Relaxed structures: GaSb/In0.875Ga0.125As on In0.625Al0.375As(110)

Each layer is strained to the substrate's lattice, and an alloy is one quasirandom cell.

Bulk GaSb, strained in its (110) plane (GaSb), relaxed in r2SCAN+rVV10:
{"group": "Imm2", "cell": {"a": 4.192, "b": 4.4, "c": 5.928}, "sites": [["Ga", "2a", 0, 0, 0.004], ["Sb", "2b", 0, 0.5, 0.246]]}

Bulk In0.875Ga0.125As, strained in its (110) plane (16 As, 2 Ga and 14 In atoms), relaxed in r2SCAN+rVV10:
32
Lattice="8.3835 0 0 0 11.856 0 0 0 8.6388" pbc="T T T"
As 6.283 10.273 0.978
As 2.106 4.429 1.071
As 6.277 4.399 1.08
In 4.209 5.966 1.058
In 8.365 5.971 1.056
As 2.096 10.36 1.082
In 8.359 11.844 1.061
In 4.213 11.851 1.064
As 8.376 1.436 3.239
As 4.193 7.394 3.238
As 8.382 7.425 3.245
As 4.206 1.345 3.346
In 2.122 2.947 3.259
In 6.266 2.944 3.258
In 2.113 8.937 3.262
In 6.27 8.943 3.256
As 6.289 4.431 5.398
As 2.095 4.461 5.408
In 4.209 5.975 5.42
In 8.365 5.982 5.417
As 2.192 10.445 5.401
Ga 4.214 11.829 5.422
In 8.364 11.844 5.417
As 6.195 10.358 5.499
As 4.191 1.376 7.456
In 2.121 2.96 7.541
In 6.264 2.951 7.54
As 8.284 7.514 7.546
In 2.11 8.936 7.541
Ga 6.267 8.93 7.542
As 0.002 1.468 7.56
As 4.287 7.484 7.559

A superlattice of the two layers (32 As, 36 Ga, 28 In and 32 Sb atoms), relaxed in r2SCAN:
128
Lattice="8.3835 0 0 0 11.856 0 0 0 34.8792" pbc="T T T"
Ga 4.211 0.086 1
Ga 8.357 6.09 1.011
Sb 6.286 10.376 1.045
Ga 8.361 0.089 1.065
Sb 6.282 4.527 1.138
Sb 2.1 4.576 1.094
Ga 4.216 6.089 1.057
Sb 2.095 10.456 1.175
Sb 4.197 1.564 3.208
Sb 8.376 1.565 3.253
Ga 2.095 3.103 3.273
Ga 6.286 3.099 3.33
Sb 4.193 7.493 3.284
Sb 8.38 7.481 3.26
Ga 2.092 9.011 3.348
Ga 6.289 9.016 3.293
Ga 4.188 0.142 5.435
Ga 0.002 0.141 5.463
Sb 2.095 4.511 5.493
Sb 6.285 4.527 5.522
Ga 0.002 6.047 5.463
Ga 4.186 6.049 5.475
Sb 2.094 10.465 5.52
Sb 6.287 10.47 5.479
Sb 4.191 1.56 7.66
Sb 8.382 1.565 7.672
Ga 2.096 3.09 7.702
Ga 6.285 3.09 7.715
Sb 0 7.493 7.663
Sb 4.189 7.495 7.669
Ga 2.095 9.025 7.713
Ga 6.286 9.025 7.68
Ga 4.193 0.13 9.866
Ga 8.38 0.129 9.867
Sb 2.096 4.531 9.9
Sb 6.286 4.532 9.907
Ga 4.191 6.062 9.868
Ga 8.382 6.061 9.867
Sb 2.095 10.46 9.908
Sb 6.287 10.453 9.892
Sb 4.192 1.563 12.07
Sb 8.382 1.568 12.059
Ga 2.097 3.095 12.109
Ga 6.286 3.095 12.11
Sb 0 7.498 12.065
Sb 4.191 7.499 12.06
Ga 2.096 9.026 12.11
Ga 6.287 9.027 12.107
Ga 8.382 0.129 14.245
Ga 4.192 6.059 14.244
Ga 4.193 0.128 14.268
Sb 2.096 4.53 14.317
Sb 6.287 4.531 14.313
Ga 0 6.059 14.254
Sb 2.094 10.456 14.314
Sb 6.289 10.452 14.324
Sb 0 1.567 16.428
Sb 4.191 7.485 16.435
Sb 4.193 1.564 16.466
Ga 2.096 3.089 16.534
Ga 6.288 3.09 16.524
Sb 0.002 7.473 16.458
Ga 2.094 9.008 16.521
Ga 6.29 9.007 16.543
As 6.285 4.3 18.643
As 2.1 10.258 18.611
As 6.286 10.253 18.648
As 2.102 4.285 18.667
In 0.005 5.839 18.731
In 4.19 5.837 18.683
In 0 11.783 18.68
In 4.194 11.79 18.742
In 6.268 2.83 20.828
As 4.194 7.286 20.849
In 2.119 8.839 20.816
As 8.382 1.328 20.88
In 2.123 2.83 20.875
As 0.002 7.332 20.881
In 6.268 8.84 20.874
As 4.204 1.244 21.023
As 6.291 4.326 22.975
As 2.095 4.367 23.008
In 4.213 5.875 23.042
In 8.364 5.884 23.05
As 2.194 10.326 22.985
As 6.195 10.243 23.125
Ga 4.213 11.715 23.075
In 8.366 11.727 23.053
As 4.19 1.273 25.094
In 6.266 2.848 25.126
In 2.12 2.86 25.139
In 2.11 8.826 25.136
As 0.004 1.361 25.188
As 4.288 7.374 25.19
As 8.283 7.404 25.183
Ga 6.267 8.821 25.164
As 6.283 10.172 27.23
As 2.106 4.322 27.314
As 6.277 4.289 27.315
In 4.209 5.858 27.334
In 8.365 5.861 27.332
As 2.096 10.25 27.321
In 4.211 11.746 27.339
In 8.361 11.741 27.337
As 8.377 1.325 29.524
In 2.121 2.838 29.494
In 6.269 2.838 29.494
As 4.194 7.279 29.524
As 8.382 7.312 29.524
In 2.114 8.825 29.5
In 6.27 8.829 29.494
As 4.207 1.243 29.616
As 6.29 4.319 31.639
As 2.093 4.351 31.638
As 2.192 10.336 31.639
In 4.209 5.86 31.72
In 8.365 5.87 31.705
As 6.196 10.252 31.725
Ga 4.212 11.719 31.69
In 8.366 11.737 31.715
As 4.189 1.27 33.731
In 6.263 2.849 33.785
In 2.121 2.859 33.77
As 8.286 7.426 33.828
In 2.113 8.849 33.787
Ga 6.265 8.837 33.758
As 0.004 1.361 33.874
As 4.286 7.388 33.864
